Relaxed structures from a DFT study of these cases:
- HfI4 adsorbed on a full inhibitor layer of bis(dimethylamino)dimethylsilane (bound by SiMe2(NMe2)2 → SiC4H12N* + C2H6N*; 1.3 per nm²), less one molecule per cell, on bare W(110)
- the reaction HfI4 → HfI4* (between the inhibitors) at a full inhibitor layer of bis(dimethylamino)dimethylsilane (bound by SiMe2(NMe2)2 → SiC4H12N* + C2H6N*; 1.3 per nm²) on bare W(110)
- the reaction HfI4 → HfI3* + I* at a full inhibitor layer of bis(dimethylamino)dimethylsilane (bound by SiMe2(NMe2)2 → SiC4H12N* + C2H6N*; 1.3 per nm²) on bare W(110)
- the reaction HfI4 → HfI3* + I* at a full inhibitor layer of bis(dimethylamino)dimethylsilane (bound by SiMe2(NMe2)2 → SiC4H12N* + C2H6N*; 1.3 per nm²), less one molecule per cell, on bare W(110)
- the reaction [C2H6N]* + HfI4 → I* + [C2H6N]HfI3 at a full inhibitor layer of bis(dimethylamino)dimethylsilane (bound by SiMe2(NMe2)2 → SiC4H12N* + C2H6N*; 1.3 per nm²) on bare W(110)
- HfI4 adsorbed on a full inhibitor layer of bis(dimethylamino)dimethylsilane (bound by SiMe2(NMe2)2 → SiC4H12N* + C2H6N*; 1.3 per nm²) on bare W(110)

They can include metastable forms and reference structures, such as a clean host or a free molecule. Learned potentials proposed many of the starting structures, and made any amorphous part.

A slab (C12H36HfI4N4Si2W84), relaxed in r2SCAN+rVV10 with the first 42 atoms held:
143
Lattice="12.9382 0 0 -5.9863 11.47 0 0 0 30" pbc="T T F"
W 3.862 0.273 6
W 11.586 0.819 6
W 6.373 1.365 6
W 1.159 1.912 6
W 8.883 2.458 6
W 3.669 3.004 6
W -1.545 3.55 6
W 6.179 4.096 6
W 0.965 4.643 6
W 8.69 5.189 6
W 3.476 5.735 6
W -1.738 6.281 6
W 5.986 6.827 6
W 0.772 7.374 6
W 8.497 7.92 6
W 3.283 8.466 6
W -1.931 9.012 6
W 5.793 9.558 6
W 0.579 10.104 6
W -4.635 10.651 6
W 3.09 11.197 6
W 0 0 8.235
W 7.724 0.546 8.235
W 2.51 1.092 8.235
W 10.235 1.639 8.235
W 5.021 2.185 8.235
W -0.193 2.731 8.235
W 7.531 3.277 8.235
W 2.317 3.823 8.235
W 10.042 4.37 8.235
W 4.828 4.916 8.235
W -0.386 5.462 8.235
W 7.338 6.008 8.235
W 2.124 6.554 8.235
W -3.09 7.101 8.235
W 4.635 7.647 8.235
W -0.579 8.193 8.235
W 7.145 8.739 8.235
W 1.931 9.285 8.235
W -3.283 9.832 8.235
W 4.441 10.378 8.235
W -0.772 10.924 8.235
W 3.871 0.271 10.449
W -1.543 3.551 10.449
W 11.574 0.797 10.472
W 6.38 1.378 10.496
W 1.15 1.931 10.463
W 8.876 2.443 10.478
W 3.668 2.993 10.479
W 6.183 4.098 10.489
W 0.97 4.644 10.474
W 8.69 5.197 10.482
W 3.47 5.717 10.477
W -1.727 6.298 10.474
W 5.989 6.836 10.46
W 0.787 7.382 10.46
W 8.486 7.91 10.474
W 3.298 8.479 10.47
W -1.931 9.005 10.472
W 5.79 9.555 10.469
W 0.574 10.107 10.475
W -4.64 10.649 10.461
W 3.075 11.19 10.488
W 2.504 1.086 12.63
W 10.239 1.638 12.589
W -0.199 2.698 12.6
W 10.098 4.381 12.583
W 4.788 4.922 12.586
W -0.36 5.456 12.585
W 2.105 6.583 12.611
W 4.642 7.636 12.595
W 7.159 8.712 12.622
W -3.307 9.859 12.593
W -0.789 10.933 12.585
W -5.983 11.461 12.609
W 7.726 0.579 12.745
W 5.001 2.198 12.702
W 7.49 3.313 12.694
W 7.423 6.02 12.703
W -3.044 7.092 12.724
W -0.603 8.224 12.729
W 1.904 9.278 12.653
W 2.293 3.836 12.798
W 4.467 10.373 12.784
N 7.59 4.673 14.444
N -1.848 7.717 14.482
H 9.735 4.419 14.716
H 7.645 1.424 14.751
H -2.759 9.648 14.779
Si 3.02 1.995 14.91
H 5.616 2.426 14.937
H 5.536 4.759 14.906
H -1.075 5.78 14.867
Si 2.543 10.362 14.871
H 0.286 2.663 15.084
N 2.18 3.644 15.075
N 4.389 10.419 15.056
H 10.595 1.05 15.268
C 8.799 4.653 15.265
H 4.495 8.314 15.311
C -2.356 8.792 15.347
C 6.501 4.891 15.405
C -1.297 6.712 15.405
C 7.885 0.587 15.458
H 0.258 4.398 15.49
H 3.812 4.904 15.54
H 6.026 9.177 15.538
H 12.05 0.106 15.584
C 4.77 2.164 15.604
C 0.819 3.471 15.608
C 10.962 0.123 15.716
C 4.947 9.223 15.718
H 2.224 5.626 15.769
H 8.962 5.613 15.768
H 6.545 5.909 15.811
C 2.803 4.703 15.883
H -0.38 7.079 15.881
H 6.961 0.401 16.005
H 5.013 1.19 16.034
H 8.721 3.858 16.022
H -3.158 8.418 15.997
H -1.553 9.211 15.971
H 1.209 0.691 16.109
H 8.612 1.04 16.137
H 6.552 4.178 16.237
H -2.019 6.452 16.192
H 2.245 8.222 16.177
C 2.258 0.925 16.286
H 0.854 9.299 16.303
C 1.946 9.263 16.298
H -3.181 11.45 16.321
H 4.786 2.908 16.404
H 0.855 3.207 16.672
H 10.732 0.122 16.791
H 4.757 9.258 16.798
H 2.822 4.423 16.945
H 2.358 1.411 17.264
H 2.308 9.635 17.264
I 11.082 3.367 18.158
I 8.277 6.659 18.769
I 6.919 2.48 19.003
Hf 8.921 4.173 19.513
I 9.465 4.144 22.119

A slab (C12H36HfI4N4Si2W84), relaxed in r2SCAN+rVV10 with the first 42 atoms held:
143
Lattice="12.9382 0 0 -5.9863 11.47 0 0 0 30" pbc="T T F"
W 3.862 0.273 6
W 11.586 0.819 6
W 6.373 1.365 6
W 1.159 1.912 6
W 8.883 2.458 6
W 3.669 3.004 6
W -1.545 3.55 6
W 6.179 4.096 6
W 0.965 4.643 6
W 8.69 5.189 6
W 3.476 5.735 6
W -1.738 6.281 6
W 5.986 6.827 6
W 0.772 7.374 6
W 8.497 7.92 6
W 3.283 8.466 6
W -1.931 9.012 6
W 5.793 9.558 6
W 0.579 10.104 6
W -4.635 10.651 6
W 3.09 11.197 6
W 0 0 8.235
W 7.724 0.546 8.235
W 2.51 1.092 8.235
W 10.235 1.639 8.235
W 5.021 2.185 8.235
W -0.193 2.731 8.235
W 7.531 3.277 8.235
W 2.317 3.823 8.235
W 10.042 4.37 8.235
W 4.828 4.916 8.235
W -0.386 5.462 8.235
W 7.338 6.008 8.235
W 2.124 6.554 8.235
W -3.09 7.101 8.235
W 4.635 7.647 8.235
W -0.579 8.193 8.235
W 7.145 8.739 8.235
W 1.931 9.285 8.235
W -3.283 9.832 8.235
W 4.441 10.378 8.235
W -0.772 10.924 8.235
W 3.867 0.263 10.461
W 11.592 0.794 10.46
W 6.37 1.371 10.486
W 1.152 1.932 10.452
W 8.869 2.459 10.452
W 3.657 2.995 10.487
W -1.538 3.561 10.47
W 6.17 4.088 10.489
W 0.974 4.647 10.499
W 8.678 5.182 10.464
W 3.472 5.714 10.479
W -1.722 6.288 10.464
W 5.986 6.844 10.474
W 0.767 7.367 10.459
W 8.494 7.921 10.474
W 3.294 8.487 10.484
W -1.935 9.027 10.456
W 5.785 9.555 10.465
W 0.588 10.115 10.47
W -4.64 10.633 10.477
W 3.096 11.214 10.478
W 2.502 1.021 12.606
W 10.245 1.633 12.619
W -0.197 2.727 12.605
W 10.074 4.362 12.578
W 4.743 4.893 12.595
W -3.06 7.072 12.556
W 4.716 7.707 12.626
W 1.932 9.286 12.596
W -0.764 10.942 12.615
W 6.926 11.46 12.573
W 7.711 0.587 12.682
W 4.976 2.195 12.739
W 7.481 3.297 12.675
W 7.402 5.954 12.677
W 2.123 6.528 12.652
W -0.595 8.227 12.662
W 7.189 8.685 12.721
W -3.314 9.792 12.73
W 2.266 3.772 12.811
W -0.381 5.535 12.786
W 4.409 10.388 12.812
N 7.664 4.551 14.473
H 9.154 6.882 14.484
N -4.413 8.962 14.469
H 9.784 4.046 14.595
H 5.696 2.537 14.665
H -0.149 3.137 14.707
H 7.032 0.581 14.765
Si 9.669 0.783 14.903
Si 3.097 1.708 14.942
I 3.857 6.436 14.904
H 0.603 1.539 15.041
Hf 0.937 7.506 14.983
N 1.978 3.169 15.145
H 2.045 9.81 15.13
N 4.061 10.446 15.069
C 8.924 4.43 15.19
H 5.685 4.602 15.156
C -3.978 7.751 15.159
I -0.965 9.701 15.198
H -4.911 10.877 15.188
C 0.625 2.597 15.307
C 7.856 0.909 15.446
C 4.888 2.182 15.36
C 6.684 4.716 15.549
H 6.067 10.804 15.504
I -0.927 5.568 15.64
C -4.609 9.906 15.571
H 7.65 1.959 15.656
H 9.228 5.348 15.693
H 5.573 9.122 15.669
C 2.979 9.722 15.723
H 5.309 1.303 15.848
H 8.158 7.372 15.807
H -3.088 7.924 15.772
C 5.271 10.157 15.846
H 3.265 8.684 15.859
H 8.835 3.656 15.961
H 6.773 5.708 16.011
H 4.839 2.979 16.101
H -3.672 10.028 16.113
H 10.59 2.627 16.349
H 0.266 2.713 16.332
C 2.274 3.991 16.336
H 6.838 3.97 16.341
H 1.749 4.942 16.319
H 7.593 9.522 16.284
H 7.661 0.338 16.359
C 10.556 1.54 16.407
H 3.34 4.185 16.414
H 11.586 1.196 16.487
C 2.821 0.923 16.675
H 2.769 10.104 16.726
H 3.428 0.035 16.839
H 1.787 0.682 16.918
H 5.104 10.318 16.919
H 1.96 3.47 17.245
H 10.036 1.265 17.332
H 3.17 1.667 17.398
I 1.326 7.645 17.867

A slab (C12H36HfI4N4Si2W84), relaxed in r2SCAN+rVV10 with the first 42 atoms held:
143
Lattice="12.9382 0 0 -5.9863 11.47 0 0 0 30" pbc="T T F"
W 3.862 0.273 6
W 11.586 0.819 6
W 6.373 1.365 6
W 1.159 1.912 6
W 8.883 2.458 6
W 3.669 3.004 6
W -1.545 3.55 6
W 6.179 4.096 6
W 0.965 4.643 6
W 8.69 5.189 6
W 3.476 5.735 6
W -1.738 6.281 6
W 5.986 6.827 6
W 0.772 7.374 6
W 8.497 7.92 6
W 3.283 8.466 6
W -1.931 9.012 6
W 5.793 9.558 6
W 0.579 10.104 6
W -4.635 10.651 6
W 3.09 11.197 6
W 0 0 8.235
W 7.724 0.546 8.235
W 2.51 1.092 8.235
W 10.235 1.639 8.235
W 5.021 2.185 8.235
W -0.193 2.731 8.235
W 7.531 3.277 8.235
W 2.317 3.823 8.235
W 10.042 4.37 8.235
W 4.828 4.916 8.235
W -0.386 5.462 8.235
W 7.338 6.008 8.235
W 2.124 6.554 8.235
W -3.09 7.101 8.235
W 4.635 7.647 8.235
W -0.579 8.193 8.235
W 7.145 8.739 8.235
W 1.931 9.285 8.235
W -3.283 9.832 8.235
W 4.441 10.378 8.235
W -0.772 10.924 8.235
W 3.873 0.267 10.45
W 11.597 0.794 10.459
W 6.375 1.369 10.485
W 1.153 1.939 10.456
W 8.868 2.456 10.457
W 3.663 2.997 10.482
W -1.528 3.558 10.465
W 6.172 4.092 10.491
W 0.969 4.648 10.488
W 8.682 5.182 10.46
W 3.472 5.712 10.467
W -1.722 6.289 10.466
W 5.984 6.848 10.477
W 0.768 7.366 10.461
W 8.477 7.915 10.492
W 3.281 8.495 10.462
W -1.934 9.019 10.458
W 5.783 9.547 10.479
W 0.59 10.116 10.472
W -4.647 10.628 10.478
W 3.097 11.214 10.481
W 2.5 1.014 12.597
W 10.239 1.656 12.619
W -0.201 2.728 12.605
W 10.066 4.381 12.565
W 4.744 4.885 12.599
W 2.14 6.522 12.639
W -3.074 7.075 12.56
W 4.608 7.655 12.605
W 1.966 9.266 12.612
W -0.757 10.929 12.603
W 6.94 11.458 12.59
W 7.734 0.567 12.722
W 5.009 2.193 12.729
W 7.497 3.281 12.686
W 7.343 5.924 12.734
W -0.581 8.215 12.666
W -3.295 9.827 12.698
W 2.298 3.803 12.804
W -0.369 5.528 12.772
W 7.223 8.72 12.784
W 4.444 10.402 12.78
H 9.79 5.147 14.385
N 7.764 4.461 14.48
H -2.753 7.307 14.503
N -4.16 8.997 14.48
H 6.923 0.367 14.655
H 5.72 2.417 14.681
H -0.023 3.309 14.844
Si 9.57 0.831 14.886
Si 3.106 1.716 14.918
I 5.96 7.27 14.939
N 2.12 3.278 15.017
C 9.116 4.5 15.012
Hf 1.051 7.46 14.991
C -3.6 7.79 15.078
N 4.299 10.623 15.062
H 0.69 1.724 15.195
H 9.546 3.518 15.185
I -0.772 9.66 15.209
H 12.138 0.096 15.349
H 2.494 9.594 15.316
H -4.819 10.827 15.273
C 7.75 0.64 15.361
C 4.896 2.091 15.366
C 0.776 2.79 15.405
H 5.855 4.404 15.368
H 8.588 7.054 15.361
H 6.157 9.814 15.55
H 3.592 4.653 15.624
C -4.408 9.887 15.616
C 6.899 4.338 15.654
C 5.594 10.713 15.743
H 5.27 1.181 15.833
H 7.451 1.601 15.772
I -0.86 5.621 15.794
C 3.467 9.699 15.825
C 2.612 4.301 15.945
H 9.173 5.068 15.949
H 3.927 8.718 15.891
H 1.942 5.157 15.956
H -3.024 8.042 15.976
H 4.86 2.868 16.128
H -3.466 10.085 16.129
H 1.663 11.36 16.148
H 7.071 3.389 16.171
H 7.861 9.409 16.343
H 7.118 5.133 16.376
C 10.152 1.667 16.512
H 11.16 2.081 16.467
H 0.578 2.963 16.466
C 2.746 1.027 16.68
H 9.473 2.464 16.812
H 3.284 10.057 16.844
H 5.477 10.837 16.826
H 3.438 0.225 16.938
H 1.734 0.683 16.883
H 2.663 3.93 16.976
H 10.121 0.921 17.313
H 2.96 1.852 17.368
I 1.9 7.484 17.733

A slab (C12H36HfI4N4Si2W84), relaxed in r2SCAN+rVV10 with the first 42 atoms held:
143
Lattice="12.9382 0 0 -5.9863 11.47 0 0 0 30" pbc="T T F"
W 3.862 0.273 6
W 11.586 0.819 6
W 6.373 1.365 6
W 1.159 1.912 6
W 8.883 2.458 6
W 3.669 3.004 6
W -1.545 3.55 6
W 6.179 4.096 6
W 0.965 4.643 6
W 8.69 5.189 6
W 3.476 5.735 6
W -1.738 6.281 6
W 5.986 6.827 6
W 0.772 7.374 6
W 8.497 7.92 6
W 3.283 8.466 6
W -1.931 9.012 6
W 5.793 9.558 6
W 0.579 10.104 6
W -4.635 10.651 6
W 3.09 11.197 6
W 0 0 8.235
W 7.724 0.546 8.235
W 2.51 1.092 8.235
W 10.235 1.639 8.235
W 5.021 2.185 8.235
W -0.193 2.731 8.235
W 7.531 3.277 8.235
W 2.317 3.823 8.235
W 10.042 4.37 8.235
W 4.828 4.916 8.235
W -0.386 5.462 8.235
W 7.338 6.008 8.235
W 2.124 6.554 8.235
W -3.09 7.101 8.235
W 4.635 7.647 8.235
W -0.579 8.193 8.235
W 7.145 8.739 8.235
W 1.931 9.285 8.235
W -3.283 9.832 8.235
W 4.441 10.378 8.235
W -0.772 10.924 8.235
W 3.871 0.279 10.455
W 11.573 0.802 10.473
W 6.369 1.366 10.481
W 1.156 1.931 10.466
W 8.876 2.447 10.474
W 3.672 3 10.488
W -1.545 3.55 10.456
W 6.179 4.096 10.485
W 0.971 4.642 10.475
W 8.713 5.202 10.456
W 3.474 5.722 10.483
W -1.725 6.296 10.485
W 5.991 6.831 10.47
W 0.787 7.378 10.468
W 8.492 7.91 10.477
W 3.297 8.481 10.466
W -1.931 8.999 10.471
W 5.788 9.552 10.476
W 0.572 10.097 10.468
W -4.64 10.648 10.463
W 3.078 11.188 10.495
W 0.007 -0.001 12.601
W 2.52 1.082 12.635
W 10.226 1.654 12.608
W -0.206 2.704 12.604
W 7.546 3.273 12.585
W 10.056 4.387 12.608
W 4.794 4.89 12.63
W -0.377 5.443 12.591
W 7.41 6.03 12.65
W 2.101 6.561 12.61
W 4.648 7.672 12.621
W 7.167 8.771 12.63
W -3.301 9.853 12.591
W -0.785 10.922 12.579
W 7.707 0.554 12.693
W 5.019 2.193 12.749
W -3.06 7.087 12.741
W -0.593 8.221 12.735
W 1.92 9.283 12.661
W 2.299 3.852 12.788
W 4.448 10.394 12.816
N -1.856 7.746 14.478
H 5.778 2.697 14.722
H -2.682 9.729 14.728
Si 3.178 2.08 14.876
H -1.114 5.806 14.922
I 5.779 6.258 14.924
Si 2.58 10.263 14.934
H 7.477 1.175 14.993
H 10.023 1.369 15.028
H 0.391 2.359 14.968
N 2.121 3.587 15.072
N 4.38 10.734 15.069
C -2.325 8.861 15.314
H 11.681 0.865 15.439
C 4.941 2.51 15.448
H 0.096 4.076 15.366
C -1.4 6.73 15.441
C 0.769 3.231 15.526
C 7.621 0.284 15.633
C 10.624 0.619 15.569
H 9.376 4.662 15.65
H 3.561 5.011 15.655
H 4.976 8.796 15.655
H 6.265 10.003 15.67
H 1.887 5.552 15.784
C 2.561 4.698 15.927
H -1.504 9.26 15.929
C 5.206 9.829 15.889
H 0.636 11.392 15.887
H 4.918 3.436 16.026
H -0.539 7.097 16.015
H -3.142 8.541 15.969
H 1.628 0.502 16.112
H 5.296 1.704 16.091
H -2.206 6.473 16.142
H 2.814 8.033 16.077
H 8.733 3.095 16.218
H 3.329 0.086 16.322
C 2.624 0.918 16.272
H 1.225 8.755 16.313
C 2.296 8.97 16.287
H 8.101 0.652 16.546
C 8.831 4.16 16.46
H 7.814 4.583 16.454
H 10.366 0.692 16.634
H 0.767 2.964 16.592
H -1.493 4.333 17.027
H 2.544 4.406 16.985
H 5.023 10.004 16.957
H 2.648 1.437 17.238
H 2.599 9.338 17.273
H 10.852 2.772 17.614
C 10.835 3.853 17.8
N 9.478 4.358 17.755
I 7.773 7.757 18.135
H -1.656 4.047 18.774
Hf 8.236 5.229 18.995
I 5.955 3.772 19.096
I 9.459 5.26 21.378

A slab (C10H30IN3Si2W84), relaxed in r2SCAN+rVV10 with the first 42 atoms held:
130
Lattice="12.9382 0 0 -5.9863 11.47 0 0 0 30" pbc="T T F"
W 3.862 0.273 6
W 11.586 0.819 6
W 6.373 1.365 6
W 1.159 1.912 6
W 8.883 2.458 6
W 3.669 3.004 6
W -1.545 3.55 6
W 6.179 4.096 6
W 0.965 4.643 6
W 8.69 5.189 6
W 3.476 5.735 6
W -1.738 6.281 6
W 5.986 6.827 6
W 0.772 7.374 6
W 8.497 7.92 6
W 3.283 8.466 6
W -1.931 9.012 6
W 5.793 9.558 6
W 0.579 10.104 6
W -4.635 10.651 6
W 3.09 11.197 6
W 0 0 8.235
W 7.724 0.546 8.235
W 2.51 1.092 8.235
W 10.235 1.639 8.235
W 5.021 2.185 8.235
W -0.193 2.731 8.235
W 7.531 3.277 8.235
W 2.317 3.823 8.235
W 10.042 4.37 8.235
W 4.828 4.916 8.235
W -0.386 5.462 8.235
W 7.338 6.008 8.235
W 2.124 6.554 8.235
W -3.09 7.101 8.235
W 4.635 7.647 8.235
W -0.579 8.193 8.235
W 7.145 8.739 8.235
W 1.931 9.285 8.235
W -3.283 9.832 8.235
W 4.441 10.378 8.235
W -0.772 10.924 8.235
W 3.87 0.277 10.455
W 11.573 0.803 10.47
W 6.368 1.368 10.482
W 1.156 1.93 10.465
W 8.874 2.445 10.475
W 3.673 3 10.49
W -1.544 3.55 10.453
W 6.179 4.097 10.485
W 0.972 4.641 10.475
W 8.713 5.2 10.455
W 3.475 5.722 10.485
W -1.725 6.296 10.483
W 5.99 6.831 10.47
W 0.786 7.378 10.469
W 8.49 7.909 10.474
W 3.297 8.481 10.469
W -1.931 9 10.472
W 5.788 9.552 10.475
W 0.573 10.1 10.473
W -4.639 10.649 10.463
W 3.078 11.188 10.495
W 2.522 1.084 12.639
W 10.233 1.654 12.602
W -0.205 2.704 12.602
W 7.544 3.277 12.585
W 10.055 4.38 12.604
W 4.797 4.892 12.636
W -0.378 5.442 12.586
W 2.103 6.565 12.611
W 4.649 7.669 12.624
W 7.167 8.771 12.629
W -3.302 9.854 12.59
W -0.794 10.919 12.585
W -5.98 11.468 12.599
W 7.702 0.554 12.714
W 5.015 2.196 12.739
W 7.412 6.031 12.651
W -3.061 7.081 12.732
W -0.6 8.222 12.738
W 1.915 9.281 12.658
W 2.296 3.852 12.787
W 4.451 10.393 12.807
N -1.856 7.686 14.479
H 7.463 1.322 14.834
H 5.738 2.723 14.785
H -1.004 5.767 14.836
H -2.737 9.623 14.799
Si 3.16 2.091 14.882
I 5.821 6.243 14.947
Si 2.558 10.369 14.886
H 10.164 1.387 15.043
H 0.373 2.363 14.97
N 2.098 3.596 15.07
N 4.369 10.732 15.069
H 11.78 0.761 15.441
H 0.067 4.073 15.387
C -1.388 6.633 15.393
C -2.358 8.752 15.359
C 7.661 0.463 15.512
C 4.904 2.525 15.502
C 0.748 3.233 15.531
C 10.708 0.591 15.577
H 3.529 5.039 15.626
H 4.796 8.749 15.638
H 1.852 5.569 15.749
H 6.181 9.845 15.681
H 6.686 0.134 15.873
C 2.532 4.723 15.906
C 5.109 9.757 15.887
H -2.211 6.254 16.014
H -0.586 7.009 16.042
H -3.174 8.381 15.991
H -1.554 9.142 16.001
H 1.592 0.498 16.085
H 5.247 1.709 16.139
H 4.865 3.445 16.089
H 2.607 8.168 16.11
H 1.054 8.986 16.247
H 3.292 0.078 16.293
C 2.586 0.911 16.258
H 8.222 0.905 16.34
C 2.135 9.139 16.265
H 10.462 0.679 16.644
H 0.756 2.957 16.594
H 2.516 4.449 16.97
H 4.927 9.937 16.954
H 2.605 1.414 17.232
H 2.416 9.526 17.252

A molecule (C2H6HfI3N), relaxed in r2SCAN+rVV10:
13
C2H6HfI3N
C 1.527 -0.72 -0.034
N 0.204 -0.126 -0.049
C -0.575 -0.488 -1.227
H 2.101 -0.402 -0.912
H 2.067 -0.42 0.862
H 1.458 -1.813 -0.052
H -0.079 -0.149 -2.143
H -1.567 -0.019 -1.202
H -0.729 -1.571 -1.276
Hf -0.789 1.065 1.152
I -3.022 -0.255 1.902
I 0.799 1.616 3.245
I -1.397 3.283 -0.264

A slab (C6H18HfI4N2SiW84), relaxed in r2SCAN+rVV10 with the first 42 atoms held:
116
Lattice="12.9382 0 0 -5.9863 11.47 0 0 0 25" pbc="T T F"
W 3.862 0.273 6
W 11.586 0.819 6
W 6.373 1.365 6
W 1.159 1.912 6
W 8.883 2.458 6
W 3.669 3.004 6
W -1.545 3.55 6
W 6.179 4.096 6
W 0.965 4.643 6
W 8.69 5.189 6
W 3.476 5.735 6
W -1.738 6.281 6
W 5.986 6.827 6
W 0.772 7.374 6
W 8.497 7.92 6
W 3.283 8.466 6
W -1.931 9.012 6
W 5.793 9.558 6
W 0.579 10.104 6
W -4.635 10.651 6
W 3.09 11.197 6
W 0 0 8.235
W 7.724 0.546 8.235
W 2.51 1.092 8.235
W 10.235 1.639 8.235
W 5.021 2.185 8.235
W -0.193 2.731 8.235
W 7.531 3.277 8.235
W 2.317 3.823 8.235
W 10.042 4.37 8.235
W 4.828 4.916 8.235
W -0.386 5.462 8.235
W 7.338 6.008 8.235
W 2.124 6.554 8.235
W -3.09 7.101 8.235
W 4.635 7.647 8.235
W -0.579 8.193 8.235
W 7.145 8.739 8.235
W 1.931 9.285 8.235
W -3.283 9.832 8.235
W 4.441 10.378 8.235
W -0.772 10.924 8.235
W 1.161 1.913 10.447
W 3.871 0.265 10.466
W 11.58 0.801 10.487
W 6.387 1.369 10.489
W 8.878 2.441 10.471
W 3.675 2.99 10.454
W -1.553 3.554 10.451
W 6.19 4.1 10.487
W 0.957 4.646 10.47
W 8.678 5.184 10.476
W 3.473 5.735 10.464
W -1.738 6.28 10.466
W 5.988 6.84 10.464
W 0.772 7.371 10.47
W 8.491 7.914 10.478
W 3.29 8.475 10.483
W -1.93 9.013 10.467
W 5.793 9.565 10.478
W 0.581 10.113 10.475
W -4.634 10.653 10.482
W 3.084 11.192 10.488
W 10.221 1.607 12.603
W 5.053 2.216 12.616
W -0.214 2.723 12.643
W 2.302 3.807 12.636
W 10.074 4.336 12.589
W 4.81 4.927 12.581
W -0.382 5.523 12.637
W -3.101 7.098 12.618
W 4.639 7.647 12.606
W -0.603 8.205 12.632
W 7.137 8.734 12.63
W 1.907 9.265 12.64
W -3.324 9.78 12.644
W -0.807 10.896 12.633
W 0.037 0.028 12.699
W 7.733 0.575 12.734
W 2.536 1.061 12.664
W 7.526 3.324 12.733
W 7.352 6.013 12.726
W 2.128 6.567 12.681
W 4.475 10.381 12.795
N 7.288 4.728 14.491
H 5.199 4.274 14.633
H 7.574 1.468 14.707
Si 2.492 10.415 14.845
Hf 1.306 2.144 14.921
I 4.174 0.955 15.039
I -1.158 4.047 15.012
H 9.247 5.298 15.049
N 4.318 10.323 15.063
H 4.257 8.203 15.205
C 6.045 4.618 15.257
I 2.454 4.835 15.316
C 7.9 0.666 15.427
H 10.71 0.91 15.382
C 8.316 4.988 15.517
H 5.842 8.945 15.535
H 5.788 5.566 15.742
C 4.763 9.054 15.676
H 6.071 11.284 15.693
C 4.989 11.405 15.794
H 8.68 1.157 16.012
H 6.116 3.832 16.024
H 1.974 8.231 16.015
H 7.024 0.499 16.057
H 8.492 4.091 16.125
H 0.656 9.394 16.123
H 7.991 5.799 16.179
C 1.742 9.284 16.166
H 4.533 9.043 16.748
H 4.741 11.376 16.863
H 2.084 9.589 17.162
I 0.954 1.369 17.588

A slab (C6H18HfI4N2SiW84), relaxed in r2SCAN+rVV10 with the first 42 atoms held:
116
Lattice="12.9382 0 0 -5.9863 11.47 0 0 0 25" pbc="T T F"
W 3.862 0.273 6
W 11.586 0.819 6
W 6.373 1.365 6
W 1.159 1.912 6
W 8.883 2.458 6
W 3.669 3.004 6
W -1.545 3.55 6
W 6.179 4.096 6
W 0.965 4.643 6
W 8.69 5.189 6
W 3.476 5.735 6
W -1.738 6.281 6
W 5.986 6.827 6
W 0.772 7.374 6
W 8.497 7.92 6
W 3.283 8.466 6
W -1.931 9.012 6
W 5.793 9.558 6
W 0.579 10.104 6
W -4.635 10.651 6
W 3.09 11.197 6
W 0 0 8.235
W 7.724 0.546 8.235
W 2.51 1.092 8.235
W 10.235 1.639 8.235
W 5.021 2.185 8.235
W -0.193 2.731 8.235
W 7.531 3.277 8.235
W 2.317 3.823 8.235
W 10.042 4.37 8.235
W 4.828 4.916 8.235
W -0.386 5.462 8.235
W 7.338 6.008 8.235
W 2.124 6.554 8.235
W -3.09 7.101 8.235
W 4.635 7.647 8.235
W -0.579 8.193 8.235
W 7.145 8.739 8.235
W 1.931 9.285 8.235
W -3.283 9.832 8.235
W 4.441 10.378 8.235
W -0.772 10.924 8.235
W 3.862 0.277 10.473
W 11.583 0.812 10.494
W 6.393 1.369 10.473
W 1.159 1.919 10.484
W 8.879 2.439 10.474
W 3.675 2.994 10.456
W -1.538 3.554 10.468
W 6.187 4.099 10.479
W 0.962 4.635 10.461
W 8.685 5.183 10.477
W 3.478 5.732 10.462
W -1.746 6.291 10.456
W 5.992 6.836 10.468
W 0.768 7.379 10.461
W 8.482 7.911 10.478
W 3.299 8.478 10.47
W -1.933 9.014 10.469
W 5.794 9.558 10.474
W 0.572 10.117 10.472
W -4.637 10.655 10.477
W 3.086 11.192 10.485
W 12.936 0.001 12.625
W 10.236 1.634 12.6
W 5.006 2.21 12.622
W 10.039 4.343 12.578
W 4.821 4.962 12.584
W -0.419 5.488 12.624
W 2.143 6.553 12.643
W -3.081 7.074 12.632
W 4.646 7.653 12.612
W 7.16 8.722 12.629
W 1.896 9.277 12.629
W -3.281 9.828 12.625
W -0.783 10.915 12.607
W 2.483 1.029 12.663
W 7.475 3.312 12.704
W 2.337 3.823 12.668
W 7.388 5.999 12.734
W -0.562 8.247 12.675
W 7.723 0.577 12.754
W -0.199 2.766 12.77
W 4.464 10.377 12.781
N 7.451 4.638 14.474
H 7.702 1.543 14.646
H 9.574 4.458 14.8
H 5.345 4.82 14.868
Hf 1.129 4.933 14.928
Si 2.408 10.387 14.858
I 3.359 2.36 14.96
N 4.235 10.191 15.046
I -1.237 6.865 15.08
H 4.052 8.068 15.086
C 7.908 0.702 15.37
C 8.63 4.604 15.351
C 6.301 4.679 15.394
H 10.673 0.723 15.465
H 5.678 8.712 15.475
C 4.603 8.872 15.598
I -0.421 2.732 15.674
H 6.025 11.072 15.717
C 4.944 11.203 15.831
H 6.986 0.621 15.949
H 8.738 5.537 15.916
H 8.698 1.119 15.998
H 6.216 3.751 15.973
H 8.556 3.764 16.055
H 6.398 5.526 16.084
H 1.765 8.375 16.233
C 1.622 9.452 16.293
H 0.55 9.657 16.272
H 4.346 8.808 16.662
H 4.686 11.129 16.897
I 2.633 5.744 17.122
H 2.025 9.805 17.249
